Relaxed structures from a DFT study of Cu substituting for Ni at the Σ3 (112)[1-10] symmetric tilt grain boundary in CsCl-type NiAl

They can include metastable forms and reference structures, such as a clean host or a free molecule. Learned potentials proposed many of the starting structures, and made any amorphous part.

A periodic cell (Al88CuNi87), relaxed in r2SCAN with the first 24 atoms held:
176
Lattice="8.0999 4.9602 0 -8.0999 4.9602 0 0 0 25.9508" pbc="T T T"
Al -1.013 0.835 0
Ni -5.063 3.319 0
Ni -1.013 3.319 0
Ni 3.037 3.319 0
Al -5.063 5.794 0
Al -1.012 5.795 0
Al 3.037 5.795 0
Ni -1.012 8.279 0
Al -3.038 2.48 1.306
Al 1.012 2.48 1.306
Ni -7.088 4.926 1.26
Ni -3.038 4.926 1.26
Ni 1.012 4.926 1.26
Ni 5.063 4.926 1.26
Al -3.037 7.44 1.306
Al 1.012 7.44 1.306
Al -3.038 2.48 24.645
Al 1.012 2.48 24.645
Al -3.037 7.44 24.645
Al 1.012 7.44 24.645
Ni -7.088 4.926 24.691
Ni -3.038 4.926 24.691
Ni 1.012 4.926 24.691
Ni 5.063 4.926 24.691
Ni -1.013 1.646 2.353
Al -5.063 4.138 2.383
Al -1.013 4.137 2.383
Al 3.037 4.138 2.383
Ni -5.063 6.607 2.353
Ni -1.013 6.606 2.354
Ni 3.036 6.607 2.353
Al -1.012 9.097 2.383
Al 1.012 0.829 3.559
Ni -3.038 3.327 3.581
Ni 1.013 3.327 3.581
Ni 5.063 3.326 3.581
Al -3.039 5.79 3.561
Al 1.012 5.79 3.561
Al 5.061 5.789 3.559
Ni 1.012 8.286 3.581
Al -1.013 2.488 4.72
Al 3.038 2.49 4.725
Ni -5.064 4.974 4.733
Ni -1.013 4.972 4.733
Ni 3.037 4.975 4.733
Ni 7.087 4.972 4.732
Al -1.013 7.448 4.724
Al 3.036 7.45 4.725
Ni 1.012 1.675 5.878
Al -3.039 4.148 5.91
Al 1.013 4.148 5.91
Al 5.061 4.147 5.908
Ni -3.037 6.635 5.882
Ni 1.01 6.635 5.882
Ni 5.062 6.635 5.878
Al 1.013 9.107 5.909
Al -1.013 0.825 7.061
Ni -5.061 3.299 7.092
Ni -1.013 3.293 7.078
Ni 3.036 3.299 7.091
Al -5.063 5.786 7.062
Al -1.013 5.787 7.065
Al 3.036 5.786 7.062
Ni -1.013 8.261 7.086
Al -3.036 2.483 8.244
Al 1.01 2.483 8.245
Ni -7.089 4.959 8.237
Ni -3.037 4.96 8.243
Ni 1.012 4.96 8.243
Ni 5.063 4.959 8.237
Al -3.037 7.444 8.247
Al 1.01 7.444 8.247
Ni -1.014 1.644 9.39
Al -5.064 4.14 9.411
Al -1.013 4.133 9.393
Al 3.038 4.14 9.411
Ni -5.074 6.607 9.388
Ni -1.013 6.599 9.405
Ni 3.047 6.607 9.388
Al -1.013 9.101 9.408
Al 1.012 0.828 10.588
Ni -3.035 3.323 10.623
Ni 1.009 3.323 10.623
Ni 5.059 3.319 10.623
Al -3.061 5.8 10.575
Al 1.034 5.8 10.575
Al 5.061 5.788 10.588
Ni 1.016 8.279 10.623
Al -1.013 2.457 11.668
Al 3.034 2.486 11.67
Ni -5.064 5.001 11.714
Ni 3.039 5.001 11.714
Ni 7.087 5 11.712
Al 3.039 7.447 11.67
Al -1.013 7.489 11.671
Cu -1.013 5.009 11.767
Ni 1.011 1.647 12.972
Al -3.076 4.12 12.995
Al 1.049 4.12 12.995
Al 5.06 4.133 12.978
Ni -3.042 6.606 12.972
Ni 1.013 6.606 12.972
Ni 5.06 6.607 12.972
Al 1.013 9.093 12.978
Ni -5.072 5.005 14.242
Ni -1.014 4.999 14.241
Ni 3.045 5.005 14.243
Ni 7.086 5.005 14.233
Al -1.014 2.492 14.279
Al 3.037 2.487 14.286
Al -1.014 7.449 14.282
Al 3.035 7.447 14.286
Ni -3.038 3.323 15.338
Ni 1.01 3.323 15.338
Ni 5.061 3.323 15.331
Ni 1.01 8.283 15.331
Al 1.008 0.833 15.362
Al -3.039 5.793 15.36
Al 1.012 5.793 15.36
Al 5.065 5.794 15.363
Al -5.064 4.139 16.54
Al -1.014 4.141 16.542
Al 3.038 4.139 16.54
Al -1.014 9.101 16.537
Ni -1.014 1.646 16.558
Ni -5.064 6.602 16.561
Ni -1.014 6.604 16.557
Ni 3.036 6.602 16.561
Al -3.038 2.481 17.705
Al 1.011 2.481 17.705
Ni -7.089 4.957 17.713
Ni -3.039 4.958 17.712
Ni 1.012 4.957 17.712
Ni 5.063 4.957 17.713
Al -3.038 7.441 17.702
Al 1.011 7.441 17.702
Al -1.013 0.825 18.888
Ni -5.064 3.295 18.86
Ni -1.013 3.297 18.862
Ni 3.038 3.295 18.86
Al -5.064 5.784 18.889
Al -1.013 5.785 18.887
Al 3.037 5.784 18.889
Ni -1.013 8.257 18.859
Al -3.038 4.145 20.041
Al 1.012 4.145 20.041
Al 5.062 4.145 20.042
Al 1.011 9.105 20.042
Ni 1.012 1.673 20.07
Ni -3.039 6.633 20.069
Ni 1.011 6.632 20.069
Ni 5.061 6.633 20.071
Al -1.013 2.488 21.227
Al 3.037 2.488 21.227
Ni -5.063 4.972 21.217
Ni -1.014 4.973 21.217
Ni 3.036 4.972 21.218
Ni 7.086 4.972 21.217
Al -1.013 7.448 21.226
Al 3.037 7.448 21.226
Al 1.012 0.828 22.391
Ni -3.038 3.325 22.369
Ni 1.013 3.325 22.369
Ni 5.062 3.325 22.369
Al -3.038 5.789 22.391
Al 1.012 5.788 22.391
Al 5.062 5.788 22.391
Ni 1.012 8.286 22.369
Ni -1.013 1.647 23.598
Al -5.063 4.137 23.568
Al -1.013 4.137 23.567
Al 3.037 4.137 23.568
Ni -5.063 6.607 23.598
Ni -1.012 6.607 23.597
Ni 3.037 6.607 23.598
Al -1.013 9.097 23.567

A periodic cell (Al88CuNi87), relaxed in r2SCAN with the first 24 atoms held:
176
Lattice="8.0999 4.9602 0 -8.0999 4.9602 0 0 0 25.9508" pbc="T T T"
Al -1.013 0.835 0
Ni -5.063 3.319 0
Ni -1.013 3.319 0
Ni 3.037 3.319 0
Al -5.063 5.794 0
Al -1.012 5.795 0
Al 3.037 5.795 0
Ni -1.012 8.279 0
Al -3.038 2.48 1.306
Al 1.012 2.48 1.306
Ni -7.088 4.926 1.26
Ni -3.038 4.926 1.26
Ni 1.012 4.926 1.26
Ni 5.063 4.926 1.26
Al -3.037 7.44 1.306
Al 1.012 7.44 1.306
Al -3.038 2.48 24.645
Al 1.012 2.48 24.645
Al -3.037 7.44 24.645
Al 1.012 7.44 24.645
Ni -7.088 4.926 24.691
Ni -3.038 4.926 24.691
Ni 1.012 4.926 24.691
Ni 5.063 4.926 24.691
Ni -1.014 1.647 2.352
Al -5.063 4.138 2.382
Al -1.013 4.138 2.382
Al 3.037 4.138 2.382
Ni -5.063 6.607 2.352
Ni -1.013 6.607 2.353
Ni 3.037 6.607 2.352
Al -1.013 9.098 2.383
Al 1.011 0.831 3.559
Ni -3.038 3.326 3.578
Ni 1.012 3.328 3.581
Ni 5.062 3.326 3.581
Al -3.038 5.79 3.558
Al 1.013 5.791 3.559
Al 5.062 5.789 3.559
Ni 1.012 8.288 3.581
Al -1.013 2.49 4.722
Al 3.036 2.491 4.724
Ni -5.065 4.975 4.729
Ni -1.012 4.975 4.729
Ni 3.037 4.975 4.731
Ni 7.086 4.975 4.732
Al 3.037 7.45 4.722
Al -1.012 7.451 4.724
Ni 1.01 1.677 5.88
Al -3.038 4.145 5.899
Al 1.012 4.149 5.908
Al 5.062 4.146 5.908
Ni -3.038 6.634 5.877
Ni 1.014 6.637 5.88
Ni 5.062 6.632 5.879
Al 1.011 9.109 5.908
Al -1.012 0.827 7.062
Ni -5.062 3.298 7.085
Ni -1.014 3.299 7.085
Ni 3.036 3.299 7.092
Al -5.065 5.788 7.059
Al -1.011 5.788 7.059
Al 3.036 5.787 7.062
Ni -1.012 8.26 7.092
Al -3.038 2.484 8.243
Al 1.01 2.485 8.245
Ni -7.086 4.962 8.238
Ni -3.038 4.956 8.213
Ni 1.01 4.962 8.238
Ni 5.062 4.964 8.233
Al -3.038 7.447 8.244
Al 1.014 7.445 8.245
Ni -1.016 1.647 9.393
Al -5.059 4.143 9.405
Al -1.017 4.143 9.405
Al 3.038 4.144 9.41
Ni -5.066 6.607 9.391
Ni -1.011 6.607 9.39
Ni 3.039 6.607 9.393
Al -1.014 9.104 9.41
Al -3.038 5.782 10.541
Al 1.011 0.835 10.588
Ni -3.038 3.32 10.616
Ni 0.997 3.331 10.611
Ni 5.062 3.312 10.631
Al 1.013 5.795 10.589
Al 5.062 5.788 10.587
Ni 1.027 8.291 10.611
Al -1.015 2.49 11.668
Al 3.004 2.506 11.655
Ni -5.049 5.016 11.707
Ni -1.026 5.016 11.707
Ni 3.035 5.003 11.714
Ni 7.089 5.002 11.714
Al -0.98 7.466 11.655
Al 3.038 7.451 11.668
Ni 1.007 1.655 12.974
Al -3.038 4.088 12.975
Al 0.996 4.141 12.975
Al 5.062 4.152 12.975
Cu -3.039 6.567 12.975
Ni 1.013 6.615 12.974
Ni 5.06 6.603 12.974
Al 1.027 9.101 12.975
Ni -5.05 5.013 14.242
Ni -1.028 5.013 14.242
Ni 3.034 4.999 14.234
Ni 7.088 5 14.234
Al -1.016 2.488 14.282
Al 3.002 2.503 14.296
Al 3.037 7.448 14.282
Al -0.981 7.463 14.295
Ni -3.039 3.319 15.334
Ni 0.995 3.33 15.339
Ni 5.061 3.311 15.319
Ni 1.026 8.29 15.339
Al 1.01 0.833 15.361
Al -3.039 5.781 15.409
Al 1.012 5.793 15.361
Al 5.061 5.787 15.362
Al -5.06 4.142 16.544
Al -1.018 4.142 16.544
Al 3.037 4.143 16.54
Al -1.015 9.103 16.54
Ni -1.017 1.646 16.558
Ni -5.067 6.606 16.56
Ni -1.012 6.607 16.56
Ni 3.038 6.606 16.558
Al -3.039 2.483 17.706
Al 1.009 2.484 17.705
Ni -7.086 4.961 17.712
Ni -3.038 4.955 17.738
Ni 1.01 4.961 17.712
Ni 5.062 4.963 17.718
Al -3.039 7.446 17.706
Al 1.013 7.445 17.705
Al -1.013 0.826 18.888
Ni -5.062 3.298 18.865
Ni -1.015 3.298 18.865
Ni 3.036 3.299 18.859
Al -5.065 5.787 18.891
Al -1.012 5.788 18.891
Al 3.035 5.786 18.888
Ni -1.013 8.259 18.859
Al 1.012 4.147 20.042
Al 5.061 4.145 20.043
Al 1.011 9.107 20.042
Ni 1.009 1.676 20.07
Al -3.039 4.144 20.051
Ni -3.039 6.633 20.073
Ni 1.013 6.636 20.07
Ni 5.061 6.631 20.071
Al -1.014 2.489 21.229
Al 3.036 2.489 21.227
Ni -5.065 4.974 21.221
Ni -1.012 4.974 21.221
Ni 3.037 4.973 21.218
Ni 7.086 4.974 21.218
Al -1.013 7.449 21.226
Al 3.037 7.449 21.229
Al 1.011 0.83 22.392
Ni -3.038 3.324 22.372
Ni 1.012 3.327 22.37
Ni 5.062 3.325 22.369
Al -3.038 5.789 22.393
Al 1.013 5.79 22.391
Al 5.062 5.788 22.392
Ni 1.012 8.287 22.37
Ni -1.013 1.647 23.599
Al -5.063 4.137 23.569
Al -1.013 4.137 23.569
Al 3.037 4.137 23.568
Ni -5.063 6.607 23.598
Ni -1.012 6.607 23.598
Ni 3.037 6.607 23.599
Al -1.013 9.097 23.567

A periodic cell (Al88CuNi87), relaxed in r2SCAN with the first 24 atoms held:
176
Lattice="8.0999 4.9602 0 -8.0999 4.9602 0 0 0 25.9508" pbc="T T T"
Al -1.013 0.835 0
Ni -5.063 3.319 0
Ni -1.013 3.319 0
Ni 3.037 3.319 0
Al -5.063 5.794 0
Al -1.012 5.795 0
Al 3.037 5.795 0
Ni -1.012 8.279 0
Al -3.038 2.48 1.306
Al 1.012 2.48 1.306
Ni -7.088 4.926 1.26
Ni -3.038 4.926 1.26
Ni 1.012 4.926 1.26
Ni 5.063 4.926 1.26
Al -3.037 7.44 1.306
Al 1.012 7.44 1.306
Al -3.038 2.48 24.645
Al 1.012 2.48 24.645
Al -3.037 7.44 24.645
Al 1.012 7.44 24.645
Ni -7.088 4.926 24.691
Ni -3.038 4.926 24.691
Ni 1.012 4.926 24.691
Ni 5.063 4.926 24.691
Ni -1.014 1.647 2.354
Al -5.063 4.137 2.382
Al -1.013 4.137 2.382
Al 3.037 4.138 2.383
Ni -5.063 6.608 2.351
Ni -1.013 6.607 2.352
Ni 3.037 6.607 2.354
Al -1.012 9.098 2.383
Al 1.012 0.831 3.56
Ni -3.038 3.323 3.584
Ni 1.011 3.328 3.581
Ni 5.062 3.326 3.579
Al -3.038 5.788 3.555
Al 1.012 5.791 3.56
Al 5.062 5.789 3.56
Ni 1.014 8.288 3.581
Al -1.012 2.491 4.725
Al 3.036 2.492 4.722
Ni -5.062 4.975 4.729
Ni -1.015 4.975 4.729
Ni 3.035 4.975 4.733
Ni 7.088 4.975 4.733
Al -1.012 7.452 4.723
Al 3.036 7.451 4.725
Ni 1.014 1.679 5.881
Al -3.038 4.148 5.909
Al 1.01 4.15 5.907
Al 5.062 4.147 5.905
Ni -3.039 6.632 5.865
Ni 1.009 6.639 5.881
Ni 5.061 6.635 5.882
Al 1.014 9.11 5.908
Al -1.011 0.831 7.061
Ni -5.061 3.302 7.093
Ni -1.015 3.303 7.092
Ni 3.034 3.304 7.091
Al -5.06 5.79 7.059
Al -1.017 5.79 7.059
Al 3.034 5.791 7.061
Ni -1.01 8.264 7.091
Al -3.038 2.487 8.247
Al 1.01 2.487 8.247
Ni -7.076 4.968 8.232
Ni -3.038 4.963 8.238
Ni 1 4.968 8.232
Ni 5.062 4.967 8.229
Al -3.038 7.438 8.221
Al 1.013 7.447 8.247
Ni -1.013 1.645 9.394
Al -5.062 4.14 9.413
Al -1.014 4.14 9.413
Al 3.012 4.15 9.399
Ni -5.065 6.603 9.393
Ni -1.012 6.603 9.393
Ni 3.035 6.606 9.394
Al -0.989 9.111 9.399
Al 1.009 0.83 10.592
Ni -3.038 3.323 10.627
Ni 1.008 3.322 10.622
Cu 5.062 3.334 10.627
Al -3.038 5.769 10.591
Al 1.014 5.79 10.592
Al 5.062 5.823 10.588
Ni 1.016 8.282 10.622
Al -1.013 2.487 11.674
Al 3.008 2.474 11.684
Ni -5.064 4.999 11.713
Ni -1.012 4.999 11.713
Ni 3.042 4.997 11.716
Ni 7.082 4.997 11.717
Al -0.985 7.434 11.684
Al 3.036 7.448 11.674
Ni 1.002 1.647 12.984
Al -3.038 4.134 12.98
Al 1.01 4.134 12.978
Al 5.061 4.141 13.013
Ni -3.04 6.609 12.978
Ni 1.018 6.607 12.983
Ni 5.06 6.609 12.976
Al 1.013 9.095 12.978
Ni -5.063 5.004 14.238
Ni -1.015 5.004 14.238
Ni 3.032 5.006 14.239
Ni 7.09 5.006 14.238
Al -1.016 2.49 14.285
Al 3.038 2.491 14.286
Al -1.017 7.451 14.286
Al 3.037 7.45 14.285
Ni -3.039 3.321 15.333
Ni 1.01 3.322 15.331
Ni 5.061 3.318 15.347
Ni 1.011 8.283 15.331
Al 1.012 0.832 15.365
Al -3.039 5.789 15.365
Al 1.01 5.792 15.364
Al 5.061 5.792 15.366
Al -5.064 4.141 16.539
Al -1.014 4.141 16.539
Al 3.035 4.142 16.541
Al -1.012 9.102 16.541
Ni -1.014 1.645 16.561
Ni -5.063 6.605 16.561
Ni -1.016 6.605 16.561
Ni 3.035 6.605 16.561
Al -3.039 2.482 17.704
Al 1.012 2.483 17.704
Ni -7.087 4.959 17.714
Ni -3.038 4.957 17.716
Ni 1.01 4.959 17.714
Ni 5.062 4.957 17.715
Al -3.039 7.441 17.709
Al 1.011 7.443 17.704
Al -1.013 0.825 18.889
Ni -5.063 3.297 18.86
Ni -1.013 3.297 18.86
Ni 3.036 3.297 18.862
Al -5.063 5.785 18.889
Al -1.014 5.785 18.889
Al 3.036 5.785 18.889
Ni -1.013 8.258 18.862
Al -3.039 4.145 20.043
Al 1.011 4.146 20.042
Al 5.061 4.145 20.043
Al 1.012 9.106 20.042
Ni 1.012 1.674 20.07
Ni -3.039 6.632 20.072
Ni 1.011 6.634 20.07
Ni 5.061 6.633 20.07
Al -1.013 2.488 21.227
Al 3.037 2.489 21.227
Ni -5.063 4.973 21.218
Ni -1.014 4.973 21.218
Ni 3.036 4.973 21.218
Ni 7.086 4.973 21.218
Al -1.013 7.449 21.227
Al 3.037 7.449 21.227
Al 1.012 0.829 22.391
Ni -3.038 3.325 22.37
Ni 1.012 3.326 22.37
Ni 5.062 3.325 22.37
Al -3.038 5.789 22.392
Al 1.012 5.789 22.391
Al 5.062 5.789 22.391
Ni 1.012 8.286 22.37
Ni -1.013 1.646 23.598
Al -5.063 4.137 23.568
Al -1.013 4.137 23.568
Al 3.037 4.137 23.568
Ni -5.063 6.607 23.598
Ni -1.013 6.606 23.598
Ni 3.037 6.607 23.598
Al -1.013 9.097 23.567

A periodic cell (Al88CuNi87), relaxed in r2SCAN with the first 24 atoms held:
176
Lattice="8.0999 4.9602 0 -8.0999 4.9602 0 0 0 25.9508" pbc="T T T"
Al -1.013 0.835 0
Ni -5.063 3.319 0
Ni -1.013 3.319 0
Ni 3.037 3.319 0
Al -5.063 5.794 0
Al -1.012 5.795 0
Al 3.037 5.795 0
Ni -1.012 8.279 0
Al -3.038 2.48 1.306
Al 1.012 2.48 1.306
Ni -7.088 4.926 1.26
Ni -3.038 4.926 1.26
Ni 1.012 4.926 1.26
Ni 5.063 4.926 1.26
Al -3.037 7.44 1.306
Al 1.012 7.44 1.306
Al -3.038 2.48 24.645
Al 1.012 2.48 24.645
Al -3.037 7.44 24.645
Al 1.012 7.44 24.645
Ni -7.088 4.926 24.691
Ni -3.038 4.926 24.691
Ni 1.012 4.926 24.691
Ni 5.063 4.926 24.691
Ni -1.013 1.644 2.356
Al -5.063 4.139 2.383
Al -1.013 4.135 2.377
Al 3.037 4.139 2.382
Ni -5.064 6.609 2.353
Ni -1.013 6.605 2.352
Ni 3.038 6.609 2.353
Al -1.013 9.096 2.382
Al 1.013 0.831 3.56
Ni -3.037 3.328 3.579
Ni 1.011 3.328 3.579
Ni 5.062 3.328 3.582
Al -3.04 5.792 3.558
Al 1.013 5.792 3.558
Al 5.06 5.791 3.56
Ni 1.013 8.289 3.582
Al -1.013 2.491 4.724
Al 3.035 2.494 4.723
Ni -5.062 4.979 4.733
Ni -1.014 4.971 4.714
Ni 3.035 4.979 4.733
Ni 7.087 4.976 4.73
Al -1.013 7.452 4.721
Al 3.038 7.454 4.723
Ni 1.01 1.68 5.881
Al -3.036 4.151 5.905
Al 1.009 4.152 5.905
Al 5.061 4.152 5.908
Ni -3.041 6.642 5.88
Ni 1.014 6.642 5.88
Ni 5.063 6.64 5.881
Al 1.013 9.113 5.908
Al -1.013 5.779 7.031
Al -1.013 0.828 7.062
Ni -5.051 3.309 7.086
Ni -1.013 3.3 7.091
Ni 3.025 3.309 7.086
Al -5.065 5.791 7.063
Al 3.038 5.791 7.063
Ni -1.013 8.261 7.085
Al -3.039 2.483 8.249
Al 1.012 2.483 8.249
Ni -7.087 4.961 8.24
Ni -3.039 4.961 8.238
Ni 1.013 4.961 8.238
Ni 5.061 4.961 8.24
Al -3.063 7.455 8.235
Al 1.036 7.455 8.235
Ni -1.014 1.642 9.395
Al -5.062 4.141 9.415
Al -1.013 4.11 9.414
Al 3.036 4.141 9.415
Ni -5.065 6.604 9.396
Cu -1.014 6.592 9.389
Ni 3.038 6.603 9.396
Al -1.013 9.122 9.414
Al 1.011 0.832 10.593
Ni -3.038 3.32 10.625
Ni 1.013 3.32 10.626
Ni 5.06 3.323 10.629
Al -3.063 5.782 10.608
Al 1.036 5.782 10.608
Al 5.062 5.792 10.593
Ni 1.014 8.284 10.629
Al -1.013 2.486 11.675
Al 3.035 2.485 11.675
Ni -5.075 4.994 11.723
Ni -1.013 5.001 11.713
Ni 3.049 4.994 11.723
Ni 7.087 5 11.715
Al 3.038 7.445 11.675
Al -1.013 7.459 11.699
Ni 1.008 1.651 12.976
Al -3.038 4.134 12.981
Al 1.011 4.135 12.981
Al 5.062 4.136 12.983
Ni -3.04 6.611 12.979
Ni 1.009 6.611 12.979
Ni 5.062 6.611 12.977
Al 1.011 9.096 12.983
Ni -5.062 5.007 14.241
Ni -1.014 5.006 14.238
Ni 3.034 5.007 14.241
Ni 7.086 5.005 14.238
Al -1.015 2.493 14.285
Al 3.035 2.492 14.286
Al -1.014 7.451 14.298
Al 3.036 7.453 14.286
Ni -3.039 3.323 15.335
Ni 1.01 3.324 15.335
Ni 5.059 3.324 15.335
Ni 1.012 8.284 15.335
Al 1.011 0.834 15.363
Al -3.038 5.794 15.364
Al 1.011 5.794 15.364
Al 5.061 5.794 15.363
Al -5.064 4.144 16.54
Al -1.014 4.143 16.54
Al 3.036 4.144 16.54
Al -1.014 9.104 16.541
Ni -1.014 1.647 16.56
Ni -5.064 6.607 16.561
Ni -1.014 6.605 16.566
Ni 3.036 6.607 16.561
Al -3.039 2.483 17.705
Al 1.011 2.483 17.705
Ni -7.088 4.96 17.715
Ni -3.038 4.959 17.714
Ni 1.012 4.959 17.714
Ni 5.061 4.96 17.715
Al -3.039 7.444 17.706
Al 1.012 7.444 17.706
Al -1.014 0.826 18.889
Ni -5.063 3.298 18.861
Ni -1.013 3.298 18.861
Ni 3.036 3.298 18.861
Al -5.064 5.786 18.889
Al -1.014 5.786 18.891
Al 3.036 5.787 18.889
Ni -1.013 8.259 18.862
Al -3.039 4.146 20.043
Al 1.011 4.146 20.043
Al 5.061 4.146 20.043
Al 1.012 9.107 20.043
Ni 1.011 1.674 20.071
Ni -3.039 6.635 20.072
Ni 1.011 6.635 20.071
Ni 5.061 6.634 20.071
Al -1.013 2.489 21.227
Al 3.037 2.489 21.227
Ni -5.064 4.974 21.218
Ni -1.014 4.973 21.218
Ni 3.036 4.974 21.218
Ni 7.086 4.973 21.217
Al -1.013 7.449 21.227
Al 3.037 7.449 21.227
Al 1.012 0.829 22.391
Ni -3.038 3.326 22.37
Ni 1.012 3.326 22.37
Ni 5.062 3.326 22.37
Al -3.038 5.789 22.392
Al 1.012 5.789 22.391
Al 5.062 5.789 22.391
Ni 1.012 8.286 22.37
Ni -1.013 1.647 23.598
Al -5.063 4.138 23.568
Al -1.013 4.137 23.568
Al 3.037 4.138 23.568
Ni -5.063 6.607 23.598
Ni -1.013 6.607 23.598
Ni 3.037 6.607 23.598
Al -1.013 9.098 23.567

A slab (Al88CuNi87), relaxed in r2SCAN with the first 24 atoms held:
176
Lattice="8.0999 4.9602 0 -8.0999 4.9602 0 0 0 37.57" pbc="T T F"
Al -3.037 2.486 18.064
Al 1.013 2.486 18.064
Ni -7.087 4.933 18.107
Ni -3.037 4.933 18.107
Ni 1.013 4.933 18.107
Ni 5.063 4.933 18.107
Al -3.037 7.446 18.064
Al 1.013 7.446 18.064
Al -1.012 0.849 19.371
Ni -5.062 3.335 19.375
Ni -1.012 3.335 19.375
Ni 3.038 3.335 19.375
Al -5.062 5.809 19.371
Al -1.012 5.809 19.371
Al 3.038 5.809 19.371
Ni -1.012 8.295 19.375
Ni -7.087 4.955 20.629
Ni -3.037 4.955 20.629
Ni 1.013 4.955 20.629
Ni 5.063 4.955 20.629
Al -3.037 2.508 20.678
Al 1.013 2.507 20.678
Al -3.037 7.468 20.678
Al 1.013 7.468 20.678
Al -3.039 4.103 6.503
Al 1.011 4.103 6.503
Al 5.061 4.103 6.503
Al 1.011 9.064 6.503
Ni 1.011 1.574 6.651
Ni -3.039 6.534 6.651
Ni 1.011 6.535 6.651
Ni 5.061 6.534 6.651
Al -1.014 2.48 7.501
Al 3.036 2.48 7.501
Al -1.014 7.44 7.501
Al 3.036 7.44 7.501
Ni -5.064 4.982 7.604
Ni -1.014 4.982 7.604
Ni 3.036 4.982 7.604
Ni 7.086 4.982 7.604
Al 1.012 0.807 8.84
Ni -3.038 3.287 8.805
Ni 1.012 3.287 8.805
Ni 5.062 3.287 8.805
Al -3.038 5.767 8.84
Al 1.012 5.767 8.84
Al 5.062 5.767 8.84
Ni 1.012 8.247 8.805
Ni -1.013 1.683 9.946
Al -5.063 4.146 9.935
Al -1.013 4.146 9.935
Al 3.037 4.146 9.935
Ni -5.062 6.643 9.946
Ni -1.012 6.643 9.946
Ni 3.038 6.643 9.946
Al -1.013 9.107 9.935
Al -3.038 2.472 11.135
Al 1.012 2.472 11.135
Ni -7.087 4.943 11.144
Ni -3.037 4.943 11.144
Ni 1.013 4.943 11.144
Ni 5.063 4.943 11.144
Al -3.038 7.433 11.135
Al 1.012 7.432 11.135
Al -1.012 0.83 12.292
Ni -5.062 3.303 12.279
Ni -1.012 3.303 12.279
Ni 3.038 3.303 12.279
Al -5.062 5.79 12.292
Al -1.012 5.79 12.292
Al 3.038 5.79 12.292
Ni -1.012 8.263 12.279
Ni 1.013 1.665 13.481
Al -3.037 4.14 13.465
Al 1.013 4.14 13.465
Al 5.063 4.14 13.465
Ni -3.037 6.625 13.481
Ni 1.013 6.625 13.481
Ni 5.063 6.625 13.48
Al 1.013 9.1 13.465
Al -1.012 2.484 14.644
Al 3.038 2.484 14.644
Ni -5.062 4.968 14.628
Ni -1.012 4.968 14.628
Ni 3.038 4.968 14.627
Ni 7.088 4.968 14.628
Al -1.012 7.444 14.644
Al 3.038 7.444 14.644
Al 1.013 0.831 15.806
Ni -3.036 3.327 15.789
Ni 1.014 3.327 15.789
Ni 5.063 3.327 15.789
Al -3.037 5.791 15.806
Al 1.013 5.791 15.806
Al 5.063 5.791 15.806
Ni 1.014 8.287 15.789
Ni -1.012 1.651 17.018
Al -5.062 4.141 16.985
Al -1.012 4.141 16.985
Al 3.038 4.141 16.985
Ni -5.062 6.612 17.018
Ni -1.012 6.611 17.018
Ni 3.038 6.612 17.018
Al -1.012 9.101 16.985
Ni -1.012 1.667 21.725
Ni -5.061 6.629 21.724
Ni -1.012 6.628 21.723
Ni 3.038 6.629 21.724
Al -5.061 4.16 21.757
Al -1.012 4.159 21.758
Al 3.038 4.16 21.757
Al -1.012 9.12 21.758
Al 1.013 0.849 22.934
Al -3.036 5.809 22.933
Al 1.013 5.809 22.933
Al 5.063 5.809 22.934
Ni -3.037 3.346 22.958
Ni 1.014 3.346 22.958
Ni 5.062 3.346 22.955
Ni 1.015 8.306 22.955
Al -1.012 2.501 24.09
Al 3.039 2.503 24.091
Ni -5.059 4.99 24.106
Ni -1.011 4.988 24.107
Ni 3.036 4.99 24.106
Ni 7.088 4.985 24.11
Al -1.012 7.461 24.087
Al 3.038 7.463 24.091
Ni 1.016 1.688 25.275
Al -3.036 4.168 25.29
Al 1.013 4.167 25.29
Al 5.059 4.167 25.284
Ni -3.036 6.646 25.272
Ni 1.012 6.646 25.272
Ni 5.06 6.648 25.275
Al 1.018 9.127 25.284
Al -1.012 0.849 26.433
Ni -5.059 3.31 26.434
Ni -1.012 3.312 26.428
Ni 3.036 3.31 26.434
Al -5.057 5.804 26.435
Al -1.012 5.809 26.433
Al 3.033 5.804 26.435
Ni -1.012 8.28 26.419
Al -3.035 2.521 27.638
Al 1.011 2.521 27.638
Ni -7.083 5.018 27.622
Ni -3.026 5.018 27.641
Ni 1.004 5.018 27.64
Ni 5.06 5.018 27.621
Al -3.036 7.483 27.629
Al 1.011 7.483 27.629
Al -5.06 4.142 28.731
Al -1.012 4.138 28.734
Al 3.035 4.142 28.732
Al -1.012 9.104 28.725
Ni -1.012 1.669 28.76
Ni -5.064 6.625 28.758
Ni -1.012 6.626 28.754
Ni 3.039 6.625 28.758
Ni -3.02 3.369 29.98
Ni 0.994 3.369 29.981
Ni 5.064 3.354 29.963
Ni 1.009 8.314 29.964
Al 1.014 0.854 30.061
Al -3.047 5.833 30.057
Al 1.022 5.833 30.056
Al 5.061 5.814 30.061
Ni -5.061 4.916 30.913
Ni 3.036 4.917 30.914
Ni 7.087 4.909 30.915
Al -1.013 2.413 31.076
Al 3.034 2.486 31.065
Cu -1.013 4.878 31.054
Al 3.041 7.446 31.065
Al -1.013 7.463 31.081
